Relaxed structures: P63/mmc MnTe(0001) on F-43m GaAs(111)B

4 cells of MnTe(0001) on 4 of GaAs(111)B, with [1-210] along [10-1]; the film is strained by −2.9% and −2.9% in the plane and +2.2% along its normal. The learned potential PET-MAD placed the film on the substrate, for up to three pairs of terminations. DFT then relaxed up to 6 Å on each side of the interface, with the rest of the substrate held and the rest of the film rigid, and the same atoms of each slab alone.

The interface (28 As, 28 Ga, 28 Mn and 28 Te atoms), relaxed in r2SCAN+rVV10:
112
Lattice="7.9899 0 0 -3.9949 6.9194 0 0 0 60.48" pbc="T T F"
Ga 3.992 2.481 7.047
Ga -2.154 5.673 7.047
Ga 2.153 5.671 7.043
As -0.003 0.291 7.131
As -1.746 3.308 7.129
As 1.741 3.31 7.128
As 0 6.915 7.191
Ga 0.002 0.004 9.612
Ga -1.991 3.454 9.612
Ga 1.993 3.455 9.609
Ga 0.003 6.918 9.687
As 1.993 1.155 10.476
As 6.001 1.155 10.477
As 0.002 4.604 10.476
As 3.996 4.611 10.466
Ga 1.998 1.153 12.913
Ga 5.992 1.153 12.913
Ga 0 4.613 12.913
Ga 3.995 4.613 12.913
As 0 2.307 13.729
As 3.995 2.307 13.729
As -1.998 5.766 13.729
As 1.998 5.766 13.729
Ga 0 2.307 16.175
Ga 3.995 2.307 16.175
Ga -1.998 5.766 16.175
Ga 1.998 5.766 16.175
As 0 0 16.99
As 3.995 0 16.99
As -1.997 3.46 16.99
As 1.997 3.46 16.99
Ga 0 0 19.437
Ga 3.995 0 19.437
Ga -1.997 3.46 19.437
Ga 1.997 3.46 19.437
As 1.998 1.153 20.252
As 5.992 1.153 20.252
As 0 4.613 20.252
As 3.995 4.613 20.252
Ga 1.998 1.153 22.699
Ga 5.992 1.153 22.699
Ga 0 4.613 22.699
Ga 3.995 4.613 22.699
As -0.007 2.303 23.441
As 4.002 2.305 23.556
As -1.996 5.768 23.551
As 1.999 5.772 23.551
Ga -0.124 2.233 25.853
Ga 4.136 2.397 26.045
Ga -2.154 5.683 26.034
Ga 2.141 5.848 26.036
As 1.927 3.426 26.59
As -0.026 6.906 26.658
As 0.032 0.095 27.031
As -1.887 3.448 27.029
Ga 1.446 3.154 28.909
Te 4.025 0.002 29.33
Te 3.925 4.555 29.5
Mn -1.987 5.743 30.873
Mn 4.095 2.342 31.07
Mn 0.335 2.465 31.146
Mn 2.098 5.81 31.077
Te 0.194 0.127 32.632
Te -1.767 3.519 32.619
Te 4.165 0.074 32.832
Te 2.205 3.557 32.865
Mn -1.822 5.836 34.417
Mn 0.202 2.395 34.452
Mn 4.232 2.391 34.455
Mn 2.208 5.892 34.46
Te 2.209 1.249 36.12
Te 6.204 1.249 36.12
Te 0.212 4.708 36.12
Te 4.207 4.708 36.12
Mn 0.212 2.402 37.798
Mn 4.207 2.402 37.798
Mn -1.786 5.862 37.798
Mn 2.209 5.862 37.798
Te 0.212 0.096 39.477
Te 4.207 0.096 39.477
Te -1.786 3.555 39.477
Te 2.209 3.555 39.477
Mn 0.212 2.402 41.156
Mn 4.207 2.402 41.156
Mn -1.786 5.862 41.156
Mn 2.209 5.862 41.156
Te 2.209 1.249 42.835
Te 6.204 1.249 42.835
Te 0.212 4.708 42.835
Te 4.207 4.708 42.835
Mn 0.212 2.402 44.514
Mn 4.207 2.402 44.514
Mn -1.786 5.862 44.514
Mn 2.209 5.862 44.514
Te 0.212 0.096 46.193
Te 4.207 0.096 46.193
Te -1.786 3.555 46.193
Te 2.209 3.555 46.193
Mn 4.293 2.353 47.896
Mn -1.7 5.813 47.896
Mn 0.12 2.456 48.001
Mn 2.118 5.916 48.001
Te 2.207 1.254 49.471
Te 4.205 4.714 49.471
Te 6.196 1.255 49.996
Te 0.203 4.715 49.996
Mn 4.008 2.522 51.235
Mn -1.984 5.982 51.235
Mn 0.585 2.192 51.659
Mn 2.582 5.651 51.659
Te 2.497 3.393 53.26
Te -3.495 6.853 53.26

The strained slab of P63/mmc MnTe(0001) alone (28 Mn and 28 Te atoms), relaxed in r2SCAN+rVV10:
56
Lattice="7.9899 0 0 -3.9949 6.9194 0 0 0 38.4" pbc="T T F"
Te 1.315 1.758 7.236
Te 4.165 4.726 7.351
Mn 3.537 2.482 8.71
Mn -2.195 6.392 8.709
Mn 2.472 5.704 9.197
Mn 0.135 2.439 9.481
Te 4.195 0.096 10.102
Te -1.853 3.586 10.859
Te 0.189 0.1 10.993
Te 2.187 3.563 10.993
Mn 4.24 2.334 12.476
Mn -1.717 5.855 12.477
Mn 0.104 2.457 12.568
Mn 2.218 5.85 12.607
Te 2.208 1.243 14.242
Te 6.202 1.243 14.242
Te 0.21 4.702 14.242
Te 4.205 4.702 14.242
Mn 0.21 2.396 15.921
Mn 4.205 2.396 15.921
Mn -1.787 5.856 15.921
Mn 2.208 5.856 15.921
Te 0.21 0.09 17.6
Te 4.205 0.09 17.6
Te -1.787 3.549 17.6
Te 2.208 3.549 17.6
Mn 0.21 2.396 19.279
Mn 4.205 2.396 19.279
Mn -1.787 5.856 19.279
Mn 2.208 5.856 19.279
Te 2.208 1.243 20.958
Te 6.202 1.243 20.958
Te 0.21 4.702 20.958
Te 4.205 4.702 20.958
Mn 0.21 2.396 22.637
Mn 4.205 2.396 22.637
Mn -1.787 5.856 22.637
Mn 2.208 5.856 22.637
Te 0.21 0.09 24.316
Te 4.205 0.09 24.316
Te -1.787 3.549 24.316
Te 2.208 3.549 24.316
Mn 4.291 2.347 26.018
Mn -1.701 5.807 26.018
Mn 0.119 2.45 26.124
Mn 2.116 5.91 26.124
Te 2.206 1.248 27.594
Te 4.203 4.708 27.594
Te 6.194 1.249 28.118
Te 0.202 4.708 28.118
Mn 4.006 2.516 29.357
Mn -1.986 5.976 29.357
Mn 0.583 2.186 29.781
Mn 2.581 5.645 29.781
Te 2.496 3.387 31.383
Te -3.497 6.847 31.383

The interface (28 As, 28 Ga, 28 Mn and 28 Te atoms), relaxed in r2SCAN+rVV10:
112
Lattice="7.9899 0 0 -3.9949 6.9194 0 0 0 60.48" pbc="T T F"
As -2.003 5.761 6.589
Ga -2.003 3.704 8.147
Ga -3.782 6.794 8.155
Ga -0.223 6.79 8.157
As 5.984 1.148 8.676
Ga 1.994 3.463 9.03
As 1.994 1.129 9.295
As -0.03 4.619 9.296
As 4.017 4.624 9.299
Ga 5.992 1.155 11.393
Ga 1.997 1.166 11.717
Ga 0.011 4.606 11.717
Ga 3.985 4.607 11.72
As 0 2.307 12.451
As 3.995 2.307 12.451
As -1.998 5.766 12.451
As 1.998 5.766 12.451
Ga 0 2.307 14.897
Ga 3.995 2.307 14.897
Ga -1.998 5.766 14.897
Ga 1.998 5.766 14.897
As 0 0 15.713
As 3.995 0 15.713
As -1.997 3.46 15.713
As 1.997 3.46 15.713
Ga 0 0 18.159
Ga 3.995 0 18.159
Ga -1.997 3.46 18.159
Ga 1.997 3.46 18.159
As 1.998 1.153 18.975
As 5.992 1.153 18.975
As 0 4.613 18.975
As 3.995 4.613 18.975
Ga 1.998 1.153 21.421
Ga 5.992 1.153 21.421
Ga 0 4.613 21.421
Ga 3.995 4.613 21.421
As 0 2.307 22.237
As 3.995 2.307 22.237
As -1.998 5.766 22.237
As 1.998 5.766 22.237
Ga -2.004 5.773 24.623
Ga 0.015 2.32 24.721
Ga 3.963 2.334 24.699
Ga 2.018 5.763 24.701
As -0.033 6.904 25.428
As -2.009 3.513 25.492
As -3.947 6.907 25.522
As 1.991 3.484 25.617
Ga 5.837 3.559 27.948
Ga -0.251 6.871 27.87
Ga 4.062 6.802 27.992
As 5.906 1.105 28.134
Ga 2.156 3.36 28.144
As 1.912 1.087 29.154
As 4.008 4.683 29.256
Te -0.017 4.538 29.454
Te 5.726 1.176 30.66
Mn 3.015 1.374 31.37
Mn -2.162 5.369 31.384
Mn 2.074 5.512 31.526
Mn 0.118 2.165 31.621
Te 2.124 3.249 33.125
Te 4.081 6.678 33.204
Te 6.037 3.306 33.309
Te -0.05 6.559 33.268
Mn 4.069 2.026 34.841
Mn 0.071 2.141 34.881
Mn 2.084 5.579 34.929
Mn -1.972 5.531 34.967
Te 2.068 0.946 36.586
Te 6.063 0.946 36.586
Te 0.07 4.406 36.586
Te 4.065 4.406 36.586
Mn 0.07 2.099 38.265
Mn 4.065 2.099 38.265
Mn -1.927 5.559 38.265
Mn 2.068 5.559 38.265
Te 2.068 3.252 39.944
Te 6.063 3.252 39.944
Te 0.07 6.712 39.944
Te 4.065 6.712 39.944
Mn 0.07 2.099 41.622
Mn 4.065 2.099 41.622
Mn -1.927 5.559 41.622
Mn 2.068 5.559 41.622
Te 2.068 0.946 43.301
Te 6.063 0.946 43.301
Te 0.07 4.406 43.301
Te 4.065 4.406 43.301
Mn 0.07 2.099 44.98
Mn 4.065 2.099 44.98
Mn -1.927 5.559 44.98
Mn 2.068 5.559 44.98
Te 2.068 3.252 46.659
Te 6.063 3.252 46.659
Te 0.07 6.712 46.659
Te 4.065 6.712 46.659
Mn 0.156 2.05 48.362
Mn 2.154 5.51 48.362
Mn 3.974 2.153 48.467
Mn -2.019 5.613 48.467
Te 6.061 0.951 49.937
Te 0.068 4.411 49.937
Te 2.059 0.952 50.462
Te 4.056 4.412 50.462
Mn -0.129 2.219 51.701
Mn 1.869 5.679 51.701
Mn 4.438 1.889 52.125
Mn -1.554 5.348 52.125
Te -1.639 3.091 53.726
Te 0.358 6.55 53.726
